Relaxed crystal structures

Li2ReBr6 (P-31m), relaxed in r2SCAN+rVV10:
{"group": "P-31m", "cell": {"a": 6.542, "c": 6.208}, "sites": [["Li", "2c", "1/3", "2/3", 0], ["Re", "1a", 0, 0, 0], ["Br", "6k", 0.3139, 0, 0.2364]]}

VOCl (Pmmn), relaxed in r2SCAN:
{"group": "Pmmn", "origin": 2, "cell": {"a": 3.305, "b": 3.755, "c": 8.214}, "sites": [["V", "2a", 0.25, 0.25, 0.1119], ["O", "2b", 0.25, 0.75, 0.0449], ["Cl", "2b", 0.25, 0.75, 0.6812]]}

Na2ReBr6 (P-31m), relaxed in r2SCAN+rVV10:
{"group": "P-31m", "cell": {"a": 6.999, "c": 6.28}, "sites": [["Na", "2c", "1/3", "2/3", 0], ["Re", "1a", 0, 0, 0], ["Br", "6k", 0.2919, 0, 0.2375]]}
